Relaxed surfaces of TcZn3Sn4In8P16 (P-4m2)

Miller indices refer to the conventional cell with roughly a = 8.2 Å, c = 11.6 Å. A slab's termination, or an adsorbate's site, needn't be the most stable one. Unless it was free, the lattice is the bulk crystal's, which may come from another functional.

A (100) slab (16 In, 32 P, 8 Sn, 2 Tc and 6 Zn atoms), relaxed in r2SCAN with the first 28 atoms held:
64
Lattice="8.1875 0 0 0 11.5322 0 0 0 30.9836" pbc="T T F"
P 4.094 1.363 11.468
P 0 7.129 11.475
Sn 0 0.017 13.438
Zn 4.094 0 13.438
P 1.955 4.379 13.438
P 6.232 4.379 13.438
Zn 0 5.758 13.438
Sn 4.094 5.766 13.438
P 2.124 10.169 13.438
P 6.064 10.169 13.438
P 4.094 1.363 15.408
P 0 7.129 15.4
In 2.055 2.873 15.498
In 6.133 2.873 15.498
In 2.033 8.659 15.477
In 6.155 8.659 15.477
P 4.094 7.153 15.576
P 0 1.324 15.666
Tc 0 0 17.531
P 2.131 4.403 17.531
P 6.056 4.403 17.531
Sn 0 5.766 17.531
Zn 4.094 5.775 17.531
P 1.865 10.209 17.531
P 6.323 10.209 17.531
Sn 4.094 11.515 17.531
P 0 1.324 19.396
P 4.094 7.153 19.487
P 4.094 1.151 7.178
P 0 1.08 7.33
In 2.077 2.452 7.874
In 6.11 2.452 7.874
Sn 0 6.212 9.014
P 2.023 4.493 9.317
P 6.165 4.493 9.317
P 1.776 10.143 9.288
P 6.411 10.143 9.288
Sn 4.094 11.407 9.39
Tc 0 11.515 9.355
Zn 4.094 5.421 9.738
P 0 1.365 11.231
P 4.094 7.189 11.296
In 2.084 2.927 11.363
In 6.104 2.927 11.363
In 1.973 8.654 11.403
In 6.215 8.654 11.403
P 4.094 1.399 19.608
In 2.005 8.605 19.594
In 6.183 8.605 19.594
In 2.034 2.96 19.653
In 6.153 2.96 19.653
P 0 7.042 19.708
Zn 4.094 11.174 21.175
Sn 4.094 5.557 21.603
P 2.039 10.196 21.616
P 6.149 10.196 21.616
Sn 0 0.295 21.831
P 1.964 4.199 21.818
P 6.224 4.199 21.818
Zn 0 5.604 21.781
In 1.98 8.169 23.147
In 6.207 8.169 23.147
P 4.094 6.942 23.732
P 0 6.882 23.83

A (100) slab (16 In, 32 P, 8 Sn, 2 Tc and 6 Zn atoms), relaxed in r2SCAN with the first 32 atoms held:
64
Lattice="8.1875 0 0 0 11.5322 0 0 0 28.8525" pbc="T T F"
P 0 1.324 11.216
P 4.094 7.153 11.306
In 2.055 2.873 11.384
In 6.133 2.873 11.384
In 2.033 8.659 11.406
In 6.155 8.659 11.406
P 4.094 1.363 11.475
P 0 7.129 11.482
Sn 0 0.017 13.445
Zn 4.094 0 13.445
P 1.955 4.379 13.445
P 6.232 4.379 13.445
Zn 0 5.758 13.445
Sn 4.094 5.766 13.445
P 2.124 10.169 13.445
P 6.064 10.169 13.445
P 4.094 1.363 15.415
P 0 7.129 15.408
In 2.055 2.873 15.506
In 6.133 2.873 15.506
In 2.033 8.659 15.484
In 6.155 8.659 15.484
P 4.094 7.153 15.583
P 0 1.324 15.674
Tc 0 0 17.539
P 2.131 4.403 17.539
P 6.056 4.403 17.539
Sn 0 5.766 17.539
Zn 4.094 5.775 17.539
P 1.865 10.209 17.539
P 6.323 10.209 17.539
Sn 4.094 11.515 17.539
P 4.094 1.168 7.137
P 0 6.983 7.144
P 4.094 6.982 7.123
P 0 1.173 7.27
In 2.061 2.506 7.736
In 6.127 2.506 7.736
In 2.089 8.285 7.724
In 6.098 8.285 7.724
Zn 4.094 5.874 9.244
Tc 0 0.068 9.28
Sn 0 5.75 9.341
P 1.802 10.224 9.342
P 6.386 10.224 9.342
P 2.164 4.431 9.353
P 6.023 4.431 9.353
Sn 4.094 11.469 9.358
P 0 1.365 19.367
P 4.094 7.227 19.44
P 4.094 1.381 19.635
In 2.056 2.91 19.644
In 6.132 2.91 19.644
P 0 7.163 19.637
In 2.025 8.716 19.698
In 6.162 8.716 19.698
Zn 0 5.376 21.157
Sn 4.094 5.403 21.168
Zn 4.094 11.135 21.181
Sn 0 11.212 21.277
P 1.982 4.27 21.822
P 6.206 4.27 21.822
P 2.118 10.039 21.869
P 6.07 10.039 21.869

A (101) slab (16 In, 32 P, 8 Sn, 2 Tc and 6 Zn atoms), relaxed in r2SCAN with the first 32 atoms held:
64
Lattice="8.1875 0 0 0 14.1431 0 0 0 25.4063" pbc="T T F"
P 0 9.403 10.449
P 0 2.307 10.552
P 4.094 2.225 10.709
P 2.124 5.922 10.711
P 6.064 5.922 10.711
P 4.094 9.285 10.683
P 2.131 12.993 10.711
P 6.056 12.993 10.711
In 2.033 3.51 11.5
In 6.155 3.51 11.5
Sn 0 7.047 11.51
Zn 4.094 7.033 11.5
In 2.055 10.569 11.483
In 6.133 10.569 11.483
Sn 0 14.105 11.5
Zn 4.094 14.112 11.505
P 4.094 7.005 13.896
P 4.094 14.104 13.898
P 1.955 10.604 14.035
P 6.232 10.604 14.035
P 0 13.983 14.027
P 1.865 3.584 14.072
P 6.323 3.584 14.072
P 0 6.822 14.084
Sn 4.094 4.65 14.829
Tc 0 4.663 14.839
In 2.055 8.183 14.844
In 6.133 8.183 14.844
Zn 0 11.728 14.834
Sn 4.094 11.735 14.839
In 2.033 1.131 14.85
In 6.155 1.131 14.85
P 0 4.494 7.043
P 4.094 11.787 7.014
P 4.094 4.64 7.12
P 1.956 1.253 7.166
P 6.232 1.253 7.166
P 1.856 8.288 7.682
P 6.331 8.288 7.682
P 0 11.537 7.763
Zn 0 2.338 8.059
Sn 4.094 2.274 8.054
In 1.953 5.52 8.142
In 6.234 5.52 8.142
Tc 0 9.391 8.121
In 2.195 13.095 8.109
In 5.993 13.095 8.109
Sn 4.094 9.613 8.17
P 0 4.626 17.07
P 0 11.583 17.274
P 4.094 4.655 17.403
P 2.015 8.304 17.43
P 6.172 8.304 17.43
P 4.094 11.62 17.424
P 2.031 1.308 17.455
P 6.156 1.308 17.455
Zn 4.094 2.349 17.639
Zn 4.094 9.233 17.675
In 1.991 12.998 17.675
In 6.197 12.998 17.675
In 1.962 5.865 18.173
In 6.226 5.865 18.173
Sn 0 2.537 18.634
Sn 0 9.377 18.749

A (112) slab (24 In, 48 P, 12 Sn, 3 Tc and 9 Zn atoms), relaxed in r2SCAN:
96
Lattice="11.5789 0 0 0 16.342 0 0 0 26.8839" pbc="T T F"
P 10.237 3.85 6.999
Sn 8.555 10.194 6.992
P 10.247 0.064 7.142
P 10.2 12.138 7.072
In 9.072 14.277 7.713
Zn 9.066 1.986 7.764
In 9.116 5.845 7.795
P 10.172 8.207 7.831
Sn 5.35 16.242 8.88
P 1.606 1.993 9.068
P 7.179 1.847 9.163
In 0.011 3.973 9.172
P 1.37 6.272 9.247
In 11.559 12.348 9.222
P 1.643 14.265 9.174
Sn 0.109 16.27 9.204
P 7.214 10.039 9.285
P 7.182 6.16 9.436
P 7.187 14.389 9.401
Tc 11.568 8.1 9.485
P 1.14 9.986 9.483
In 6.021 3.942 9.782
In 6.089 12.213 9.761
Zn 6.031 8.155 9.887
Zn 2.752 14.309 11.232
In 2.756 1.882 11.304
In 8.651 1.971 11.277
P 4.24 16.182 11.261
P 10.048 16.189 11.289
P 10.21 4.005 11.419
Sn 2.735 6.088 11.411
P 4.302 8.09 11.407
P 10.194 8.116 11.374
In 8.669 10.208 11.411
P 4.173 12.303 11.391
P 10.057 12.321 11.363
Zn 8.626 14.269 11.359
Sn 8.7 6.011 11.518
In 2.788 10.143 11.459
P 4.287 4.007 11.625
P 1.458 14.21 13.265
P 7.242 14.247 13.334
In 5.678 16.283 13.295
In 11.558 16.267 13.309
P 1.312 2.085 13.395
P 7.051 2.178 13.36
Tc 5.703 4.036 13.442
Zn 11.502 4.036 13.442
Sn 5.696 12.207 13.442
Sn 11.498 12.207 13.442
P 7.051 5.894 13.524
P 1.312 5.986 13.489
In 5.678 8.131 13.589
In 11.558 8.147 13.575
P 1.458 10.204 13.619
P 7.242 10.167 13.55
P 4.287 4.065 15.259
Sn 8.7 2.061 15.366
In 2.788 14.271 15.425
Sn 2.735 1.984 15.473
P 10.21 4.067 15.465
Zn 8.626 10.145 15.525
P 4.173 12.111 15.493
P 10.057 12.093 15.521
In 8.669 14.206 15.473
P 4.302 16.323 15.477
P 10.194 16.298 15.51
In 8.651 6.101 15.607
In 2.756 6.19 15.58
P 4.24 8.232 15.623
P 10.048 8.224 15.595
Zn 2.752 10.105 15.652
Zn 6.031 16.259 16.997
In 6.021 4.13 17.101
In 6.089 12.201 17.123
P 7.182 1.912 17.447
P 1.14 14.428 17.401
Tc 11.568 16.314 17.399
P 7.187 10.025 17.483
P 1.37 1.8 17.637
P 7.214 14.375 17.599
In 0.011 4.099 17.711
P 7.179 6.225 17.721
Sn 0.109 8.143 17.679
P 1.643 10.149 17.709
In 11.559 12.066 17.662
P 1.606 6.079 17.816
Sn 5.35 8.172 18.004
In 9.116 2.226 19.089
Zn 9.066 6.085 19.12
P 10.172 16.207 19.053
In 9.072 10.137 19.171
P 10.247 8.008 19.742
P 10.2 12.276 19.812
P 10.237 4.222 19.885
Sn 8.555 14.22 19.892

A (201) slab (24 In, 48 P, 12 Sn, 3 Tc and 9 Zn atoms), relaxed in r2SCAN with the first 48 atoms held:
96
Lattice="8.1875 0 0 0 24.4744 0 0 0 28.5195" pbc="T T F"
In 2.055 23.763 11.642
In 6.133 23.763 11.642
In 2.055 11.517 11.669
In 6.133 11.517 11.669
P 1.865 6.881 12.18
P 6.323 6.881 12.18
P 2.124 19.081 12.167
P 6.064 19.081 12.167
Tc 0 8.129 12.623
Sn 4.094 8.113 12.618
Sn 0 20.382 12.629
Zn 4.094 20.366 12.623
P 4.094 3.348 13.001
P 0 15.56 13
P 0 3.267 13.159
P 4.094 15.524 13.174
In 2.033 4.734 13.598
In 6.155 4.734 13.598
In 2.033 16.976 13.584
In 6.155 16.976 13.584
P 1.955 0.018 14.088
P 6.232 0.018 14.088
P 2.131 12.278 14.096
P 6.056 12.278 14.096
Zn 0 1.317 14.549
Sn 4.094 1.325 14.552
Sn 0 13.563 14.552
Zn 4.094 13.571 14.555
P 0 8.752 14.823
P 4.094 20.992 14.936
P 4.094 8.703 15.081
P 0 20.868 15.166
In 2.055 10.156 15.5
In 6.133 10.156 15.5
In 2.055 22.384 15.527
In 6.133 22.384 15.527
P 2.124 5.474 16.025
P 6.064 5.474 16.025
P 1.865 17.749 16.038
P 6.323 17.749 16.038
Sn 0 6.775 16.487
Zn 4.094 6.759 16.481
Tc 0 18.996 16.481
Sn 4.094 18.98 16.475
P 0 1.954 16.858
P 4.094 14.216 16.859
P 4.094 1.917 17.032
P 0 14.134 17.017
P 4.094 23.406 7.139
P 0 23.364 7.173
In 2.063 24.417 8.184
In 6.125 24.417 8.184
P 1.681 20.348 8.638
P 6.507 20.348 8.638
Tc 0 21.702 8.834
Sn 4.094 21.516 8.853
P 0 16.63 9.017
P 4.094 16.786 9.082
In 1.95 17.895 9.832
In 6.237 17.895 9.832
P 2.018 1.431 10.219
P 6.169 1.431 10.219
P 1.943 13.551 10.181
P 6.245 13.551 10.181
Sn 0 3.166 10.503
Zn 0 14.887 10.621
Sn 4.094 14.794 10.661
Zn 4.094 2.145 10.934
P 4.094 10.056 11.061
P 0 22.389 11.079
P 4.094 22.317 11.291
P 0 9.967 11.478
In 2.017 3.294 17.043
In 6.171 3.294 17.043
In 2.028 15.57 17.435
In 6.16 15.57 17.435
Zn 4.094 24.183 17.932
P 1.952 10.686 17.96
P 6.236 10.686 17.96
P 2.013 23.229 17.98
P 6.175 23.229 17.98
Sn 4.094 11.979 18.267
Zn 0 12.021 18.423
P 0 19.451 18.706
Sn 0 0.221 18.89
P 4.094 19.552 18.994
In 1.996 20.945 19.022
In 6.191 20.945 19.022
P 2.021 16.326 19.911
P 6.167 16.326 19.911
Zn 4.094 17.31 19.856
In 1.986 13.876 20.631
In 6.201 13.876 20.631
Sn 0 17.745 20.746
P 0 12.455 20.83
P 4.094 12.534 20.76
